Relaxed surfaces of Ga2S3 (C2/m)

Miller indices refer to the conventional cell with roughly a = 15.3 Å, b = 3.6 Å, c = 7.3 Å, beta = 103.8°. A slab's termination, or an adsorbate's site, needn't be the most stable one. Unless it was free, the lattice is the bulk crystal's, which may come from another functional.

A (71-2) slab (28 Ga and 42 S atoms), relaxed in r2SCAN with the first 24 atoms held:
70
Lattice="10.0951 0 0 -0.2533 10.785 0 0 0 26.7367" pbc="T T F"
S 7.686 7.441 10.627
Ga -0.03 7.145 10.709
S -0.158 9.032 12.34
Ga 7.755 1.99 12.447
S 5.068 9.217 12.418
S 0.039 1.694 12.529
Ga 1.298 3.592 12.486
S 0.042 5.455 12.493
S 5.064 5.456 12.454
Ga 3.809 7.319 12.46
Ga 7.447 8.921 12.5
S 5.265 1.879 12.606
S 7.572 0.024 14.131
S 2.703 0.209 14.208
Ga 5.137 3.766 14.237
S 2.446 7.233 14.244
S 7.516 3.47 14.319
Ga 8.775 5.369 14.276
S 7.519 7.231 14.283
Ga 1.191 9.095 14.251
Ga 4.829 10.698 14.29
S 2.647 3.655 14.396
Ga 2.519 5.543 16.027
S 4.898 5.247 16.109
S 1.599 10.259 6.762
S 7.332 3.824 6.85
S 7.797 10.498 6.868
S 3.1 4.394 7.058
Ga 10.046 0.419 7.312
Ga 5.26 4.113 7.667
Ga 3.14 10.6 8.352
S 4.868 9.217 8.462
Ga 6.688 0.014 8.649
S 0.283 2.248 8.604
Ga 8.719 3.985 8.615
S 4.981 1.766 8.699
S 0.126 5.763 8.769
Ga 2.686 5.441 9.045
S 5.143 5.905 9.006
S 2.424 0.034 10.497
Ga 0.209 0.881 10.454
S 2.376 7.318 10.468
S 8.002 0.156 10.631
S 7.533 3.565 10.551
Ga 3.891 1.85 10.718
S 2.585 3.659 10.665
Ga 6.481 5.532 10.751
Ga 8.946 0.053 16.019
Ga 6.103 7.156 15.986
S 4.836 1.746 16.106
S -0.096 9.029 16.071
S 0.318 1.869 16.24
S 5.051 9.122 16.186
Ga 2.533 1.021 16.283
S 0.113 5.37 16.269
S 7.441 6.782 17.73
Ga 9.898 7.246 17.691
S 7.856 0.136 18.037
S 2.363 6.925 17.968
Ga 6.149 1.889 18.088
Ga 3.865 8.702 18.122
S 2.205 10.439 18.133
S 7.716 3.471 18.275
Ga 9.444 2.088 18.384
Ga 7.324 8.575 19.069
Ga 2.791 1.483 19.425
S 9.484 8.293 19.678
S 4.787 2.19 19.868
S 5.252 8.863 19.886
S 0.89 2.428 19.974
